Relaxed surfaces of Ta3N2Ga2 (P-6m2)

Miller indices refer to the conventional cell with roughly a = 3.0 Å, c = 12.6 Å. A slab's termination, or an adsorbate's site, needn't be the most stable one. Unless it was free, the lattice is the bulk crystal's, which may come from another functional.

A (0001) slab with H added as an adsorbate (6 Ga, 1 H, 6 N and 9 Ta atoms), relaxed in r2SCAN with the first 15 atoms held:
22
Lattice="0 5.0939 0 -4.4115 2.547 0 0 0 25.1119" pbc="T T F"
Ga -1.47 0.849 6.135
Ga -2.941 3.396 6.135
Ga 0 3.396 6.135
Ta 0 0 8.421
Ta -1.47 2.547 8.421
Ta -2.941 5.094 8.421
N -2.941 1.698 9.883
N 0 1.698 9.883
N -1.47 4.245 9.883
Ta 0 0 11.306
Ta -1.47 2.547 11.306
Ta -2.941 5.094 11.306
N -2.941 1.698 12.729
N 0 1.698 12.729
N -1.47 4.245 12.729
Ta -4.403 2.552 14.189
Ta -1.479 2.552 14.189
Ta -2.941 5.084 14.189
Ga -1.47 0.849 16.4
Ga 0 3.396 16.4
Ga -2.941 3.396 16.476
H -2.941 3.396 18.018

A (0001) slab with H added as an adsorbate (6 Ga, 1 H, 6 N and 9 Ta atoms), relaxed in r2SCAN with the first 15 atoms held:
22
Lattice="0 5.0939 0 -4.4115 2.547 0 0 0 25.1119" pbc="T T F"
Ga -1.47 0.849 6.135
Ga -2.941 3.396 6.135
Ga 0 3.396 6.135
Ta 0 0 8.421
Ta -1.47 2.547 8.421
Ta -2.941 5.094 8.421
N -2.941 1.698 9.883
N 0 1.698 9.883
N -1.47 4.245 9.883
Ta 0 0 11.306
Ta -1.47 2.547 11.306
Ta -2.941 5.094 11.306
N -2.941 1.698 12.729
N 0 1.698 12.729
N -1.47 4.245 12.729
Ta 0 0 14.197
Ta -1.47 2.547 14.197
Ta -2.941 5.094 14.197
H -2.941 1.698 15.186
Ga -1.094 0.631 16.647
Ga -0.377 3.178 16.647
Ga -2.941 3.831 16.647

A (0001) slab (6 Ga, 6 N and 9 Ta atoms), relaxed in r2SCAN with the first 15 atoms held:
21
Lattice="0 5.0939 0 -4.4115 2.547 0 0 0 25.1119" pbc="T T F"
Ga -1.47 0.849 6.135
Ga -2.941 3.396 6.135
Ga 0 3.396 6.135
Ta 0 0 8.421
Ta -1.47 2.547 8.421
Ta -2.941 5.094 8.421
N -2.941 1.698 9.883
N 0 1.698 9.883
N -1.47 4.245 9.883
Ta 0 0 11.306
Ta -1.47 2.547 11.306
Ta -2.941 5.094 11.306
N -2.941 1.698 12.729
N 0 1.698 12.729
N -1.47 4.245 12.729
Ta 0 0 14.194
Ta -1.47 2.547 14.194
Ta -2.941 5.094 14.194
Ga -1.47 0.849 16.476
Ga -2.941 3.396 16.477
Ga 0 3.396 16.476
